Relaxed crystal structures

TaNbBe4 (Immm), relaxed in r2SCAN:
{"group": "Immm", "cell": {"a": 3.638, "b": 6.014, "c": 6.298}, "sites": [["Ta", "2a", 0, 0, 0], ["Nb", "2d", 0.5, 0, 0.5], ["Be", "8l", 0, 0.2509, 0.3333]]}

TaNbCr4 (F-43m), relaxed in r2SCAN:
{"group": "F-43m", "cell": {"a": 6.903}, "sites": [["Nb", "4a", 0, 0, 0], ["Ta", "4c", 0.25, 0.25, 0.25], ["Cr", "16e", 0.625, 0.625, 0.625]]}

TaNbBe4 (F-43m), relaxed in r2SCAN:
{"group": "F-43m", "cell": {"a": 6.52}, "sites": [["Nb", "4a", 0, 0, 0], ["Ta", "4c", 0.25, 0.25, 0.25], ["Be", "16e", 0.6248, 0.6248, 0.6248]]}

NbFeBe4 (P-6m2), relaxed in r2SCAN:
{"group": "P-6m2", "cell": {"a": 4.393, "c": 3.696}, "sites": [["Nb", "1a", 0, 0, 0], ["Fe", "1c", "1/3", "2/3", 0], ["Be", "1e", "2/3", "1/3", 0], ["Be", "3k", 0.4974, 0.5026, 0.5]]}

NbBe5 (P6/mmm), no spin, relaxed in r2SCAN:
{"group": "P6/mmm", "cell": {"a": 4.421, "c": 3.372}, "sites": [["Nb", "1a", 0, 0, 0], ["Be", "2c", "1/3", "2/3", 0], ["Be", "3g", 0.5, 0, 0.5]]}

NbFeBe4 (Cmmm), no spin, relaxed in r2SCAN:
{"group": "Cmmm", "cell": {"a": 4.347, "b": 8.049, "c": 3.387}, "sites": [["Nb", "2a", 0, 0, 0], ["Fe", "2c", 0.5, 0, 0.5], ["Be", "4f", 0.25, 0.25, 0.5], ["Be", "4i", 0, 0.323, 0]]}

NbCuBe4 (Cmmm), relaxed in r2SCAN:
{"group": "Cmmm", "cell": {"a": 4.458, "b": 7.916, "c": 3.447}, "sites": [["Nb", "2a", 0, 0, 0], ["Cu", "2c", 0.5, 0, 0.5], ["Be", "4f", 0.25, 0.25, 0.5], ["Be", "4i", 0, 0.3239, 0]]}

NbBe4Al (Cmmm), no spin, relaxed in r2SCAN:
{"group": "Cmmm", "cell": {"a": 4.421, "b": 8.304, "c": 3.524}, "sites": [["Nb", "2a", 0, 0, 0], ["Al", "2c", 0.5, 0, 0.5], ["Be", "4f", 0.25, 0.25, 0.5], ["Be", "4i", 0, 0.3043, 0]]}

NbBe4B (P-6m2), no spin, relaxed in r2SCAN:
{"group": "P-6m2", "cell": {"a": 4.35, "c": 3.251}, "sites": [["Nb", "1a", 0, 0, 0], ["B", "1c", "1/3", "2/3", 0], ["Be", "1e", "2/3", "1/3", 0], ["Be", "3k", 0.4949, 0.5051, 0.5]]}

NbRhBe4 (Cmmm), relaxed in r2SCAN:
{"group": "Cmmm", "cell": {"a": 4.424, "b": 8.204, "c": 3.542}, "sites": [["Nb", "2a", 0, 0, 0], ["Rh", "2c", 0.5, 0, 0.5], ["Be", "4f", 0.25, 0.25, 0.5], ["Be", "4i", 0, 0.3162, 0]]}
